Relaxed structures: Ccce AuSn4(110) on I-42d AgInTe2(001)

1 cell of AuSn4(110) on 1 of AgInTe2(001), with [001] along [100]; the film is strained by −0.3% and −3.7% in the plane and +2.6% along its normal. The learned potential PET-MAD placed the film on the substrate, for up to three pairs of terminations. DFT then relaxed up to 6 Å on each side of the interface, with the rest of the substrate held and the rest of the film rigid, and the same atoms of each slab alone.

The interface (7 Ag, 5 Au, 7 In, 20 Sn and 14 Te atoms), relaxed in r2SCAN+rVV10:
53
Lattice="6.4964 0 0 0 6.4964 0 0 0 51.2" pbc="T T F"
Te 4.595 5.431 6.802
Ag 4.149 3.596 8.666
In 5.988 6.089 8.963
Te 1.646 4.731 10.107
Te 4.761 1.645 10.425
In 0.046 3.262 11.895
Ag 3.062 6.338 11.864
Te 1.624 1.596 13.459
Te 4.872 4.9 13.459
Ag 0 0 15.046
In 3.248 3.248 15.046
Te 4.9 1.624 16.632
Te 1.596 4.872 16.632
In 3.248 0 18.218
Ag 0 3.248 18.218
Te 1.624 1.652 19.805
Te 4.872 4.845 19.805
In 0 0 21.391
Ag 3.248 3.248 21.391
Te 4.845 1.624 22.977
Te 1.652 4.872 22.977
In 6.478 3.286 24.536
Ag 3.15 0.098 24.6
Te 4.748 4.812 26.093
Te 1.477 1.63 26.203
Ag 6.264 6.492 27.675
In 3.449 2.941 27.851
Te 2.025 5.314 28.926
Sn 4.31 0.614 29.543
Sn 1.602 3.903 31.386
Sn 5.108 4.459 31.555
Au 3.626 2.052 31.763
Sn 6.038 0.9 32.594
Sn 2.621 6.256 32.939
Sn 3.336 3.125 34.284
Au 5.07 5.33 34.376
Sn 0.333 3.075 34.598
Sn 0.998 6.356 35.553
Sn 4.31 0.943 36.085
Sn 4.863 4.219 37.09
Au 0.168 2.029 37.305
Sn 1.94 4.233 37.533
Sn 2.512 0.941 38.554
Sn 5.728 6.388 38.999
Sn 6.359 2.974 40.045
Au 1.545 5.261 40.153
Sn 3.453 3.228 40.458
Sn 3.947 6.256 41.577
Sn 0.481 0.624 42.018
Au 2.772 1.97 42.857
Sn 1.027 4.184 42.935
Sn 4.544 3.97 43.479
Sn 2.686 6.197 44.471

The strained slab of Ccce AuSn4(110) alone (5 Au and 20 Sn atoms), relaxed in r2SCAN+rVV10:
25
Lattice="6.4964 0 0 0 6.4964 0 0 0 28" pbc="T T F"
Sn 3.823 6.216 6.831
Sn 1.975 3.997 7.766
Sn 5.5 4.21 8.349
Au 3.708 1.981 8.428
Sn 6.018 0.667 9.276
Sn 2.629 6.219 9.752
Sn 3.105 3.214 10.844
Au 5.043 5.252 11.151
Sn 0.184 2.955 11.268
Sn 0.863 6.349 12.329
Sn 4.119 0.913 12.78
Sn 4.672 4.189 13.785
Au 6.474 2 14
Sn 1.75 4.203 14.228
Sn 2.321 0.911 15.249
Sn 5.537 6.358 15.694
Sn 6.168 2.945 16.74
Au 1.355 5.232 16.847
Sn 3.262 3.198 17.152
Sn 3.756 6.227 18.271
Sn 0.29 0.595 18.713
Au 2.581 1.941 19.551
Sn 0.836 4.154 19.63
Sn 4.353 3.94 20.173
Sn 2.495 6.168 21.165

The interface (7 Ag, 5 Au, 7 In, 20 Sn and 14 Te atoms), relaxed in r2SCAN+rVV10:
53
Lattice="6.4964 0 0 0 6.4964 0 0 0 50.4" pbc="T T F"
Te 4.595 5.431 6.809
Ag 4.149 3.596 8.672
In 5.988 6.089 8.97
Te 1.646 4.731 10.114
Te 4.761 1.645 10.432
In 0.046 3.262 11.902
Ag 3.062 6.338 11.871
Te 1.624 1.596 13.466
Te 4.872 4.9 13.466
Ag 0 0 15.052
In 3.248 3.248 15.052
Te 4.9 1.624 16.639
Te 1.596 4.872 16.639
In 3.248 0 18.225
Ag 0 3.248 18.225
Te 1.624 1.652 19.811
Te 4.872 4.845 19.811
In 0 0 21.398
Ag 3.248 3.248 21.398
Te 4.845 1.624 22.984
Te 1.652 4.872 22.984
Ag 3.25 0.002 24.595
In 0.025 3.262 24.558
Te 1.456 1.457 26.16
Te 4.817 4.795 26.158
In 3.467 2.753 27.665
Ag 6.131 0.097 27.861
Te 1.95 4.977 28.778
Sn 5.049 1.801 29.861
Sn 4.509 5.411 30.44
Au 0.331 3.737 30.655
Sn 2.669 2.522 31.667
Sn 1.42 6.119 31.724
Sn 5.747 3.297 33.111
Au 3.531 4.997 33.2
Sn 5.639 0.403 33.547
Sn 2.442 1.022 34.458
Sn 1.425 4.218 34.934
Sn 4.572 4.754 35.963
Au 0.281 0.035 36.194
Sn 4.583 1.829 36.407
Sn 1.368 2.39 37.416
Sn 2.454 5.697 37.896
Sn 5.752 6.247 38.965
Au 3.55 1.493 39.135
Sn 5.678 3.338 39.34
Sn 2.551 3.895 40.289
Sn 1.484 0.521 40.864
Sn 4.573 1.195 41.898
Au 0.324 2.884 41.864
Sn 4.838 4.761 42.249
Sn 1.959 4.9 43.188
Sn 2.152 1.691 43.655

The strained slab of Ccce AuSn4(110) alone (5 Au and 20 Sn atoms), relaxed in r2SCAN+rVV10:
25
Lattice="6.4964 0 0 0 6.4964 0 0 0 26.88" pbc="T T F"
Sn 5.043 1.777 6.749
Sn 4.628 5.356 7
Au 0.338 3.71 7.367
Sn 1.786 5.953 7.772
Sn 2.641 2.562 8.26
Sn 5.869 0.087 9.624
Sn 5.545 3 9.758
Au 3.548 4.969 9.809
Sn 2.509 0.892 10.886
Sn 1.373 4.136 11.378
Sn 4.632 4.694 12.409
Au 0.342 6.471 12.64
Sn 4.644 1.768 12.852
Sn 1.428 2.329 13.862
Sn 2.514 5.637 14.342
Sn 5.812 6.186 15.411
Au 3.61 1.433 15.581
Sn 5.739 3.278 15.786
Sn 2.612 3.834 16.735
Sn 1.545 0.461 17.309
Sn 4.633 1.134 18.343
Au 0.385 2.824 18.31
Sn 4.899 4.701 18.694
Sn 2.019 4.84 19.634
Sn 2.212 1.631 20.101

The interface (7 Ag, 5 Au, 7 In, 20 Sn and 14 Te atoms), relaxed in r2SCAN+rVV10:
53
Lattice="6.4964 0 0 0 6.4964 0 0 0 50.4" pbc="T T F"
Te 4.595 5.431 6.823
Ag 4.149 3.596 8.687
In 5.988 6.089 8.984
Te 1.646 4.731 10.128
Te 4.761 1.645 10.446
In 0.046 3.262 11.916
Ag 3.062 6.338 11.885
Te 1.624 1.596 13.481
Te 4.872 4.9 13.481
Ag 0 0 15.067
In 3.248 3.248 15.067
Te 4.9 1.624 16.653
Te 1.596 4.872 16.653
In 3.248 0 18.239
Ag 0 3.248 18.239
Te 1.624 1.652 19.826
Te 4.872 4.845 19.826
In 0 0 21.412
Ag 3.248 3.248 21.412
Te 4.845 1.624 22.998
Te 1.652 4.872 22.998
Ag 3.148 0.101 24.576
In 6.49 3.275 24.591
Te 4.753 4.887 26.078
Te 1.449 1.508 26.251
In 3.366 2.99 27.749
Ag 6.055 0.097 27.888
Te 1.793 5.038 29.031
Sn 5.535 2.389 29.548
Sn 4.288 6.186 30.08
Au 3.334 2 31.234
Sn 0.93 0.692 31.41
Sn 1.15 3.792 31.74
Sn 4.346 4.289 32.365
Sn 3.551 0.915 33.772
Au 1.887 5.237 34.016
Sn 6.433 0.972 34.188
Sn 5.956 4.165 34.952
Sn 2.746 3.107 35.615
Sn 2.192 6.327 36.62
Au 0.391 2.02 36.835
Sn 5.115 6.313 37.063
Sn 4.543 3.108 38.084
Sn 1.189 4.184 38.484
Sn 3.519 0.856 39.814
Sn 0.595 1.08 39.826
Au 5.451 5.276 39.766
Sn 2.989 4.338 40.815
Sn 6.229 3.329 41.76
Au 3.884 2.088 42.337
Sn 5.569 6.38 42.511
Sn 2.026 0.139 42.756
Sn 2.066 3.738 43.634

The strained slab of Ccce AuSn4(110) alone (5 Au and 20 Sn atoms), relaxed in r2SCAN+rVV10:
25
Lattice="6.4964 0 0 0 6.4964 0 0 0 26.88" pbc="T T F"
Sn 5.224 3.702 6.668
Sn 5.321 0.088 7.544
Sn 1.768 6.232 7.692
Au 3.394 1.979 7.938
Sn 1.059 3.24 8.475
Sn 4.294 4.248 9.45
Sn 0.23 1 10.446
Sn 3.781 0.785 10.49
Au 1.858 5.202 10.49
Sn 6.105 4.131 11.759
Sn 2.753 3.051 12.212
Sn 2.2 6.271 13.217
Au 0.399 1.964 13.432
Sn 5.123 6.257 13.659
Sn 4.551 3.053 14.68
Sn 1.196 4.129 15.081
Sn 3.527 0.8 16.411
Sn 0.602 1.024 16.422
Au 5.459 5.22 16.363
Sn 2.996 4.283 17.411
Sn 6.237 3.273 18.356
Au 3.891 2.033 18.933
Sn 5.577 6.324 19.107
Sn 2.033 0.083 19.352
Sn 2.073 3.682 20.231
